Relaxed structures: Fm-3m Al(100) on Cmcm HfGe2(010)

16 cells of Al(100) on 9 of HfGe2(010), with [01-1] along [001]; the film is strained by +0.8% and −0.5% in the plane and +0.0% along its normal. The learned potential PET-MAD placed the film on the substrate, for up to three pairs of terminations. DFT then relaxed up to 6 Å on each side of the interface, with the rest of the substrate held and the rest of the film rigid, and the same atoms of each slab alone.

The interface (Al96Ge72Hf36), relaxed in r2SCAN+rVV10:
204
Lattice="11.1984 0 0 0 11.3392 0 0 0 38.4" pbc="T T F"
Ge 2.803 0.011 6.738
Ge 6.535 0.011 6.738
Ge 10.268 0.011 6.738
Ge 0.933 1.896 6.718
Ge 4.665 1.896 6.718
Ge 8.398 1.896 6.718
Ge 2.803 3.79 6.738
Ge 6.535 3.79 6.738
Ge 10.268 3.79 6.738
Ge 0.933 5.676 6.718
Ge 4.665 5.676 6.718
Ge 8.398 5.676 6.718
Ge 2.803 7.57 6.738
Ge 6.535 7.57 6.738
Ge 10.268 7.57 6.738
Ge 0.933 9.456 6.718
Ge 4.665 9.456 6.718
Ge 8.398 9.456 6.718
Hf 2.8 1.889 9.026
Hf 6.532 1.889 9.026
Hf 10.265 1.889 9.026
Hf 2.8 5.669 9.026
Hf 6.532 5.669 9.026
Hf 10.265 5.669 9.026
Hf 2.8 9.449 9.026
Hf 6.532 9.449 9.026
Hf 10.265 9.449 9.026
Ge 0.933 3.778 9.387
Ge 4.666 3.778 9.387
Ge 8.399 3.778 9.387
Ge 0.933 7.558 9.387
Ge 4.666 7.558 9.387
Ge 8.399 7.558 9.387
Ge 0.933 11.338 9.387
Ge 4.666 11.338 9.387
Ge 8.399 11.338 9.387
Ge 2.8 0 11.281
Ge 6.532 0 11.281
Ge 10.265 0 11.281
Ge 2.8 3.78 11.281
Ge 6.532 3.78 11.281
Ge 10.265 3.78 11.281
Ge 2.8 7.559 11.281
Ge 6.532 7.559 11.281
Ge 10.265 7.559 11.281
Hf 0.933 1.89 11.977
Hf 4.666 1.89 11.977
Hf 8.399 1.89 11.977
Hf 0.933 5.67 11.977
Hf 4.666 5.67 11.977
Hf 8.399 5.67 11.977
Hf 0.933 9.449 11.977
Hf 4.666 9.449 11.977
Hf 8.399 9.449 11.977
Ge 0.933 0 14.126
Ge 4.666 0 14.126
Ge 8.399 0 14.126
Ge 2.8 1.89 14.135
Ge 6.532 1.89 14.135
Ge 10.265 1.89 14.135
Ge 0.933 3.78 14.126
Ge 4.666 3.78 14.126
Ge 8.399 3.78 14.126
Ge 2.8 5.67 14.135
Ge 6.532 5.67 14.135
Ge 10.265 5.67 14.135
Ge 0.933 7.559 14.126
Ge 4.666 7.559 14.126
Ge 8.399 7.559 14.126
Ge 2.8 9.449 14.135
Ge 6.532 9.449 14.135
Ge 10.265 9.449 14.135
Hf 2.822 0.003 16.268
Hf 10.243 0.003 16.268
Hf 2.816 3.809 16.295
Hf 6.532 3.828 16.287
Hf 10.248 3.809 16.295
Hf 2.81 7.53 16.295
Hf 6.532 7.522 16.289
Hf 10.255 7.531 16.295
Hf 6.532 11.331 16.271
Ge 0.934 1.894 16.859
Ge 0.933 9.454 16.878
Ge 4.732 1.898 17.001
Ge 8.332 1.898 17.001
Ge 4.713 9.442 16.986
Ge 8.351 9.442 16.987
Ge 0.933 5.666 17.161
Ge 4.698 5.672 17.206
Ge 8.366 5.672 17.207
Ge 2.784 1.883 18.681
Ge 10.281 1.883 18.678
Ge 2.785 9.468 18.714
Ge 10.279 9.468 18.712
Ge 6.532 9.495 19.093
Ge 6.532 1.861 19.181
Ge 2.758 5.677 19.24
Ge 10.306 5.677 19.238
Hf 0.933 0.009 19.255
Hf 4.583 0.011 19.283
Hf 8.483 0.011 19.285
Hf 0.933 3.684 19.305
Hf 4.612 3.731 19.296
Hf 8.453 3.73 19.297
Hf 4.619 7.616 19.293
Hf 8.446 7.616 19.293
Hf 0.933 7.659 19.29
Ge 6.532 5.67 19.563
Al 2.333 1.476 21.387
Al 10.72 1.476 21.383
Al 2.336 9.968 21.417
Al 10.719 9.97 21.415
Al 5.095 1.545 21.66
Al 7.961 1.544 21.661
Al 2.392 4.249 21.683
Al 10.665 4.249 21.682
Al 2.398 7.174 21.68
Al 10.659 7.175 21.679
Al 5.101 9.878 21.665
Al 7.955 9.879 21.664
Al 5.143 4.318 21.929
Al 7.913 4.317 21.929
Al 5.147 7.119 21.941
Al 7.909 7.119 21.94
Al 0.928 0.054 23.469
Al 3.692 0.051 23.581
Al 6.528 0.051 23.623
Al 9.363 0.051 23.581
Al 0.929 2.834 23.598
Al 0.929 5.718 23.641
Al 0.929 8.602 23.598
Al 3.688 2.836 23.697
Al 6.528 2.836 23.736
Al 9.368 2.836 23.697
Al 3.684 5.716 23.74
Al 9.372 5.717 23.739
Al 3.687 8.601 23.698
Al 6.528 8.604 23.743
Al 9.369 8.601 23.698
Al 6.529 5.717 23.825
Al 2.316 1.45 25.697
Al 10.74 1.45 25.697
Al 5.121 1.451 25.733
Al 7.936 1.451 25.732
Al 2.312 4.295 25.729
Al 5.115 4.29 25.747
Al 7.941 4.29 25.747
Al 10.745 4.295 25.729
Al 2.312 7.147 25.729
Al 10.745 7.147 25.729
Al 5.116 7.15 25.747
Al 7.941 7.15 25.747
Al 2.315 9.991 25.697
Al 5.12 9.99 25.732
Al 7.937 9.99 25.732
Al 10.741 9.991 25.697
Al 0.929 0.052 27.736
Al 3.729 0.052 27.736
Al 6.528 0.052 27.736
Al 9.328 0.052 27.736
Al 0.929 2.887 27.736
Al 3.729 2.887 27.736
Al 6.528 2.887 27.736
Al 9.328 2.887 27.736
Al 0.929 5.722 27.736
Al 3.729 5.722 27.736
Al 6.528 5.722 27.736
Al 9.328 5.722 27.736
Al 0.929 8.557 27.736
Al 3.729 8.557 27.736
Al 6.528 8.557 27.736
Al 9.328 8.557 27.736
Al 2.326 1.469 29.747
Al 5.126 1.469 29.747
Al 7.925 1.469 29.747
Al 10.725 1.469 29.747
Al 2.326 4.304 29.747
Al 5.126 4.304 29.747
Al 7.925 4.304 29.747
Al 10.725 4.304 29.747
Al 2.326 7.139 29.747
Al 5.126 7.139 29.747
Al 7.925 7.139 29.747
Al 10.725 7.139 29.747
Al 2.326 9.973 29.747
Al 5.126 9.973 29.747
Al 7.925 9.973 29.747
Al 10.725 9.973 29.747
Al 0.926 0.049 31.774
Al 3.726 0.049 31.774
Al 6.526 0.049 31.774
Al 9.325 0.049 31.774
Al 0.926 2.884 31.774
Al 3.726 2.884 31.774
Al 6.526 2.884 31.774
Al 9.325 2.884 31.774
Al 0.926 5.719 31.774
Al 3.726 5.719 31.774
Al 6.526 5.719 31.774
Al 9.325 5.719 31.774
Al 0.926 8.554 31.774
Al 3.726 8.554 31.774
Al 6.526 8.554 31.774
Al 9.325 8.554 31.774

The strained slab of Fm-3m Al(100) alone (Al96), relaxed in r2SCAN+rVV10:
96
Lattice="11.1984 0 0 0 11.3392 0 0 0 24" pbc="T T F"
Al 2.33 1.497 6.854
Al 5.13 1.497 6.854
Al 7.929 1.497 6.854
Al 10.729 1.497 6.854
Al 2.33 4.332 6.854
Al 5.13 4.332 6.854
Al 7.929 4.332 6.854
Al 10.729 4.332 6.854
Al 2.33 7.166 6.854
Al 5.13 7.166 6.854
Al 7.929 7.166 6.854
Al 10.729 7.166 6.854
Al 2.33 10.001 6.854
Al 5.13 10.001 6.854
Al 7.929 10.001 6.854
Al 10.729 10.001 6.854
Al 0.93 0.08 8.88
Al 3.73 0.08 8.88
Al 6.53 0.08 8.88
Al 9.329 0.08 8.88
Al 0.93 2.914 8.88
Al 3.73 2.914 8.88
Al 6.53 2.914 8.88
Al 9.329 2.914 8.88
Al 0.93 5.749 8.88
Al 3.73 5.749 8.88
Al 6.53 5.749 8.88
Al 9.329 5.749 8.88
Al 0.93 8.584 8.88
Al 3.73 8.584 8.88
Al 6.53 8.584 8.88
Al 9.329 8.584 8.88
Al 2.331 1.497 10.946
Al 5.13 1.497 10.946
Al 7.93 1.497 10.946
Al 10.729 1.497 10.946
Al 2.331 4.332 10.946
Al 5.13 4.332 10.946
Al 7.93 4.332 10.946
Al 10.729 4.332 10.946
Al 2.331 7.166 10.946
Al 5.13 7.166 10.946
Al 7.93 7.166 10.946
Al 10.729 7.166 10.946
Al 2.331 10.001 10.946
Al 5.13 10.001 10.946
Al 7.93 10.001 10.946
Al 10.729 10.001 10.946
Al 0.931 0.079 13.009
Al 3.731 0.079 13.009
Al 6.53 0.079 13.009
Al 9.33 0.079 13.009
Al 0.931 2.914 13.009
Al 3.731 2.914 13.009
Al 6.53 2.914 13.009
Al 9.33 2.914 13.009
Al 0.931 5.749 13.009
Al 3.731 5.749 13.009
Al 6.53 5.749 13.009
Al 9.33 5.749 13.009
Al 0.931 8.584 13.009
Al 3.731 8.584 13.009
Al 6.53 8.584 13.009
Al 9.33 8.584 13.009
Al 2.328 1.496 15.02
Al 5.128 1.496 15.02
Al 7.927 1.496 15.02
Al 10.727 1.496 15.02
Al 2.328 4.331 15.02
Al 5.128 4.331 15.02
Al 7.927 4.331 15.02
Al 10.727 4.331 15.02
Al 2.328 7.166 15.02
Al 5.128 7.166 15.02
Al 7.927 7.166 15.02
Al 10.727 7.166 15.02
Al 2.328 10.001 15.02
Al 5.128 10.001 15.02
Al 7.927 10.001 15.02
Al 10.727 10.001 15.02
Al 0.928 0.076 17.047
Al 3.728 0.076 17.047
Al 6.528 0.076 17.047
Al 9.327 0.076 17.047
Al 0.928 2.911 17.047
Al 3.728 2.911 17.047
Al 6.528 2.911 17.047
Al 9.327 2.911 17.047
Al 0.928 5.746 17.047
Al 3.728 5.746 17.047
Al 6.528 5.746 17.047
Al 9.327 5.746 17.047
Al 0.928 8.581 17.047
Al 3.728 8.581 17.047
Al 6.528 8.581 17.047
Al 9.327 8.581 17.047

The interface (Al96Ge72Hf36), relaxed in r2SCAN+rVV10:
204
Lattice="11.1984 0 0 0 11.3392 0 0 0 38.4" pbc="T T F"
Ge 0.933 1.887 6.852
Ge 4.666 1.887 6.852
Ge 8.399 1.887 6.852
Ge 0.933 5.667 6.852
Ge 4.666 5.667 6.852
Ge 8.399 5.667 6.852
Ge 0.933 9.447 6.852
Ge 4.666 9.447 6.852
Ge 8.399 9.447 6.852
Hf 2.797 3.778 7.012
Hf 6.53 3.778 7.012
Hf 10.262 3.778 7.012
Hf 2.797 7.557 7.012
Hf 6.53 7.557 7.012
Hf 10.262 7.557 7.012
Hf 2.797 11.337 7.012
Hf 6.53 11.337 7.012
Hf 10.262 11.337 7.012
Ge 2.798 1.887 8.982
Ge 6.531 1.887 8.982
Ge 10.264 1.887 8.982
Ge 2.798 5.667 8.982
Ge 6.531 5.667 8.982
Ge 10.264 5.667 8.982
Ge 2.798 9.447 8.982
Ge 6.531 9.447 8.982
Ge 10.264 9.447 8.982
Hf 0.933 3.775 9.706
Hf 4.666 3.775 9.706
Hf 8.399 3.775 9.706
Hf 0.933 7.555 9.706
Hf 4.666 7.555 9.706
Hf 8.399 7.555 9.706
Hf 0.933 11.335 9.706
Hf 4.666 11.335 9.706
Hf 8.399 11.335 9.706
Ge 2.8 0 11.844
Ge 6.532 0 11.844
Ge 10.265 0 11.844
Ge 0.933 1.89 11.835
Ge 4.666 1.89 11.835
Ge 8.399 1.89 11.835
Ge 2.8 3.78 11.844
Ge 6.532 3.78 11.844
Ge 10.265 3.78 11.844
Ge 0.933 5.67 11.835
Ge 4.666 5.67 11.835
Ge 8.399 5.67 11.835
Ge 2.8 7.559 11.844
Ge 6.532 7.559 11.844
Ge 10.265 7.559 11.844
Ge 0.933 9.449 11.835
Ge 4.666 9.449 11.835
Ge 8.399 9.449 11.835
Hf 2.8 1.89 13.993
Hf 6.532 1.89 13.993
Hf 10.265 1.89 13.993
Hf 2.8 5.67 13.993
Hf 6.532 5.67 13.993
Hf 10.265 5.67 13.993
Hf 2.8 9.449 13.993
Hf 6.532 9.449 13.993
Hf 10.265 9.449 13.993
Ge 0.933 0 14.689
Ge 4.666 0 14.689
Ge 8.399 0 14.689
Ge 0.933 3.78 14.689
Ge 4.666 3.78 14.689
Ge 8.399 3.78 14.689
Ge 0.933 7.559 14.689
Ge 4.666 7.559 14.689
Ge 8.399 7.559 14.689
Ge 6.537 0.003 16.489
Ge 10.262 0.003 16.489
Ge 2.8 3.788 16.489
Ge 6.534 3.78 16.483
Ge 10.265 3.78 16.481
Ge 2.801 7.559 16.501
Ge 6.529 7.561 16.469
Ge 10.27 7.561 16.465
Ge 2.8 11.337 16.482
Hf 0.941 1.889 17.126
Hf 4.66 1.889 17.119
Hf 8.399 5.672 17.139
Hf 8.399 9.448 17.146
Hf 8.399 1.893 17.18
Hf 0.937 5.67 17.166
Hf 4.664 5.67 17.171
Hf 0.939 9.455 17.153
Hf 4.663 9.456 17.153
Ge 8.401 7.561 19.238
Ge 0.925 0.021 19.309
Ge 4.677 0.025 19.3
Ge 2.804 1.897 19.291
Ge 6.511 1.897 19.292
Ge 10.285 1.896 19.292
Ge 0.916 3.758 19.295
Ge 4.684 3.753 19.292
Ge 8.402 3.805 19.345
Ge 6.541 5.686 19.304
Ge 10.261 5.684 19.288
Ge 0.922 7.569 19.276
Ge 4.676 7.571 19.279
Ge 6.53 9.431 19.297
Ge 10.269 9.433 19.288
Ge 2.798 5.664 19.432
Ge 2.801 9.461 19.373
Ge 8.4 11.32 19.4
Al 9.897 7.436 21.424
Al 7.013 7.43 21.466
Al 1.474 1.739 21.633
Al 4.235 1.74 21.615
Al 7.05 4.571 21.608
Al 9.853 4.569 21.598
Al 1.473 4.574 21.687
Al 4.235 4.575 21.697
Al 1.487 7.416 21.735
Al 1.474 10.276 21.664
Al 4.233 10.276 21.666
Al 7.054 10.286 21.661
Al 9.849 10.29 21.663
Al 7.053 1.746 21.761
Al 9.852 1.747 21.772
Al 4.229 7.417 21.755
Al 8.457 6.034 23.488
Al 8.456 8.807 23.516
Al 0.068 0.325 23.627
Al 2.855 0.343 23.59
Al 5.64 0.328 23.619
Al 0.06 3.184 23.615
Al 2.854 3.154 23.6
Al 5.649 3.179 23.611
Al 8.453 3.207 23.642
Al 0.023 6.009 23.573
Al 5.686 6.005 23.592
Al 0.032 8.834 23.578
Al 5.677 8.839 23.591
Al 8.451 0.316 23.675
Al 2.851 5.985 23.679
Al 2.852 8.863 23.656
Al 7.07 7.419 25.639
Al 9.841 7.419 25.635
Al 1.458 1.753 25.67
Al 4.252 1.752 25.668
Al 7.05 1.759 25.677
Al 9.857 1.76 25.678
Al 1.445 4.585 25.675
Al 4.264 4.582 25.674
Al 7.062 4.61 25.66
Al 9.848 4.613 25.658
Al 1.438 7.425 25.662
Al 4.268 7.425 25.664
Al 7.057 10.237 25.667
Al 9.852 10.235 25.666
Al 1.45 10.261 25.677
Al 4.26 10.263 25.676
Al 0.056 0.337 27.692
Al 2.855 0.337 27.692
Al 5.655 0.337 27.692
Al 8.454 0.337 27.692
Al 0.056 3.171 27.692
Al 2.855 3.171 27.692
Al 5.655 3.171 27.692
Al 8.454 3.171 27.692
Al 0.056 6.006 27.692
Al 2.855 6.006 27.692
Al 5.655 6.006 27.692
Al 8.454 6.006 27.692
Al 0.056 8.841 27.692
Al 2.855 8.841 27.692
Al 5.655 8.841 27.692
Al 8.454 8.841 27.692
Al 1.453 1.753 29.703
Al 4.252 1.753 29.703
Al 7.052 1.753 29.703
Al 9.851 1.753 29.703
Al 1.453 4.588 29.703
Al 4.252 4.588 29.703
Al 7.052 4.588 29.703
Al 9.851 4.588 29.703
Al 1.453 7.423 29.703
Al 4.252 7.423 29.703
Al 7.052 7.423 29.703
Al 9.851 7.423 29.703
Al 1.453 10.258 29.703
Al 4.252 10.258 29.703
Al 7.052 10.258 29.703
Al 9.851 10.258 29.703
Al 0.053 0.334 31.73
Al 2.852 0.334 31.73
Al 5.652 0.334 31.73
Al 8.451 0.334 31.73
Al 0.053 3.169 31.73
Al 2.852 3.169 31.73
Al 5.652 3.169 31.73
Al 8.451 3.169 31.73
Al 0.053 6.003 31.73
Al 2.852 6.003 31.73
Al 5.652 6.003 31.73
Al 8.451 6.003 31.73
Al 0.053 8.838 31.73
Al 2.852 8.838 31.73
Al 5.652 8.838 31.73
Al 8.451 8.838 31.73
